Relaxed surfaces of TiVO3 (R3c)

Miller indices refer to the conventional cell with roughly a = 5.0 Å, c = 14.1 Å. A slab's termination, or an adsorbate's site, needn't be the most stable one. Unless it was free, the lattice is the bulk crystal's, which may come from another functional.

A (01-12) slab (18 O, 6 Ti and 6 V atoms), relaxed in r2SCAN+U with the first 10 atoms held:
30
Lattice="5.0787 0 0 0 5.5039 0 0 0 24.4481" pbc="T T F"
O 4.204 2.708 11.072
O 3.414 5.46 11.072
Ti 0 0.807 11.423
Ti 2.539 3.559 11.423
O 1.572 2.065 12.094
O 0.968 4.817 12.094
V 2.539 0.424 12.914
V 0 3.176 12.914
O 4.382 1.258 13.376
O 3.236 4.01 13.376
O 0.83 2.102 7.317
O 1.667 4.913 7.346
Ti 2.413 3.129 7.785
Ti 0.186 0.406 7.862
O 3.533 1.574 8.243
O 4.119 4.39 8.284
V 5.048 2.735 9.124
V 2.596 5.483 9.139
O 0.755 0.829 9.665
O 1.829 3.585 9.674
O 1.67 0.344 14.773
O 0.865 3.101 14.765
Ti 5.071 1.186 15.162
Ti 2.548 3.901 15.182
O 3.498 2.382 15.906
O 4.089 5.232 15.881
V 2.376 0.777 16.584
V 0.081 3.562 16.576
O 1.855 4.478 16.946
O 0.818 1.691 16.955

A (11-20) slab (30 O, 10 Ti and 10 V atoms), relaxed in r2SCAN+U:
50
Lattice="5.5039 0 0 0.8176 7.4443 0 0 0 26.7927" pbc="T T F"
O 1.232 0.631 7.427
O 4.954 3.367 7.515
O 3.625 5.654 7.698
V 5.179 1.534 8.257
V 5.53 5.179 8.341
Ti 3.382 7.409 8.321
Ti 3.386 3.779 8.476
O 3.2 1.914 8.915
O 5.488 7.089 9.146
O 1.663 4.362 9.304
O 4.429 4.416 9.945
O 2.669 7.087 10.035
O 0.387 1.919 10.15
V 2.338 1.493 10.819
Ti 6.257 7.425 10.801
Ti 0.487 3.687 10.899
V 2.74 5.212 10.882
O 0.831 5.671 11.563
O 2.316 3.357 11.736
O 3.972 0.671 11.81
O 1.247 0.685 12.425
O 5.063 3.371 12.536
O 3.598 5.675 12.702
Ti 2.743 0.014 13.36
V 5.105 1.489 13.388
Ti 3.152 3.736 13.433
V 5.513 5.211 13.406
O 3.19 1.953 14.092
O 5.472 7.093 14.257
O 1.656 4.407 14.368
O 4.381 4.393 14.984
O 2.725 7.079 15.057
O 0.423 1.949 15.231
V 2.332 1.49 15.911
Ti 0.896 7.409 15.894
Ti 5.849 3.703 15.992
V 2.747 5.216 15.974
O 0.796 5.641 16.643
O 4.021 0.694 16.848
O 2.26 3.365 16.758
O 1.255 0.64 17.489
O 5.08 3.367 17.647
O 3.609 5.637 17.878
Ti 2.977 0.057 18.317
V 5.122 1.457 18.452
Ti 2.974 3.687 18.472
V 5.588 5.256 18.536
O 3.217 1.932 19.095
O 5.364 7.089 19.278
O 1.641 4.352 19.366

A (0001) slab (18 O, 6 Ti and 6 V atoms), relaxed in r2SCAN+U with the first 12 atoms held:
30
Lattice="5.0787 0 0 -2.5394 4.3983 0 0 0 28.203" pbc="T T F"
Ti 0 0 11.537
V 0 2.932 12.008
O 3.507 0.103 12.96
O 0.875 1.31 12.96
O 3.236 2.986 12.96
Ti 2.539 1.466 13.866
V 0 0 14.337
O 1.842 0.054 15.289
O 4.111 1.569 15.289
O 1.665 2.776 15.289
Ti 0 2.932 16.195
V 2.539 1.466 16.666
V 0 0 7.743
O 3.251 0.013 8.361
O 0.925 1.577 8.361
O 3.442 2.809 8.361
Ti 0 2.932 9.216
V 2.539 1.466 9.577
O -0.756 1.51 10.636
O 1.61 2.989 10.636
O -0.854 4.298 10.636
O 0.697 1.515 17.627
O -1.576 3.037 17.627
O 0.878 4.245 17.627
Ti 0 0 18.634
V 0 2.932 18.941
O -0.776 1.376 19.913
O 1.735 3.038 19.913
O -0.96 4.382 19.913
Ti 2.539 1.466 20.412

A (10-14) slab (24 O, 8 Ti and 8 V atoms), relaxed in r2SCAN+U with the first 16 atoms held:
40
Lattice="5.0787 0 0 0 7.4891 0 0 0 25.6421" pbc="T T F"
O 4.382 1.983 11.028
O 0.697 5.727 11.028
Ti 0 3.737 11.263
Ti 0 7.481 11.263
V 2.539 1.433 11.807
V 2.539 5.177 11.807
O 1.665 3.295 12.07
O 3.414 7.04 12.07
O 0.968 0.496 12.821
O 4.111 4.241 12.821
O 3.236 1.682 13.763
O 1.842 5.427 13.763
Ti 2.539 3.436 13.999
Ti 2.539 7.181 13.999
V 0 1.132 14.542
V 0 4.877 14.542
O 1.45 1.121 7.546
O 3.686 2.812 8.072
O 1.942 5.777 8.083
Ti 2.388 0.078 8.544
Ti 2.599 4.022 8.671
V 0.096 1.727 8.987
V 0.147 5.516 9.066
O 4.256 7.359 9.124
O 0.937 3.575 9.377
O 1.573 0.708 10.121
O 3.59 4.64 10.105
O 0.876 2.994 14.728
O 4.229 6.728 14.751
O 1.597 0.212 15.559
O 3.504 3.939 15.553
O 0.729 5.131 16.519
O 4.454 1.3 16.551
Ti 4.901 6.793 16.565
Ti 0.018 3.185 16.883
V 2.558 1.013 17.182
V 2.606 4.572 17.32
O 1.679 2.697 17.521
O 3.398 6.531 17.493
O 4.157 3.671 18.234

A (11-23) slab (30 O, 10 Ti and 10 V atoms, net moment 2 μB), relaxed in r2SCAN+U with the first 16 atoms held:
50
Lattice="5.5039 0 0 2.3432 8.4788 0 0 0 25.6225" pbc="T T F"
O 3.193 5.364 10.803
O 2.3 2.3 10.885
Ti 5.902 2.932 11.584
V 2.358 8.475 11.809
O 3.601 0.419 12.53
O 4.408 3.507 12.612
Ti 3.15 5.214 12.699
O 5.052 6.154 12.768
V 2.767 2.277 12.924
O 1.656 4.05 12.877
O 0.849 1.448 13.033
O 2.3 6.863 13.114
Ti 5.902 7.495 13.813
V 5.519 4.559 14.039
O 3.601 4.983 14.759
O 4.408 8.07 14.841
V 4.642 8.04 7.709
O 1.025 2.916 8.128
O 2.762 8.34 8.144
O 1.81 5.52 8.323
V 5.144 1.672 8.501
O 4.089 3.4 8.471
Ti 5.532 4.53 8.502
O 3.36 0.804 8.642
O 4.579 6.267 8.581
Ti 2.652 6.794 9.32
V 2.382 3.859 9.489
O 5.977 4.395 10.345
O 6.746 7.408 10.41
Ti 3.147 0.655 10.54
O 5.065 1.596 10.502
V 5.076 6.237 10.697
O 3.998 7.986 10.652
Ti 0.828 1.341 14.941
O 2.694 2.271 14.995
O 4.832 0.131 15.084
V 2.772 6.827 15.146
O 6.356 6.002 15.207
O 5.498 2.964 15.31
V 3.225 0.7 16.234
Ti 3.46 3.62 16.275
O 1.275 1.084 17.013
Ti 6.313 5.786 17.028
O 1.944 4.183 17.191
O 2.54 6.731 17.247
V 5.855 2.916 17.297
O 4.845 4.693 17.337
O 3.985 2.173 17.354
O 5.496 7.455 17.602
Ti 3.729 7.916 17.879
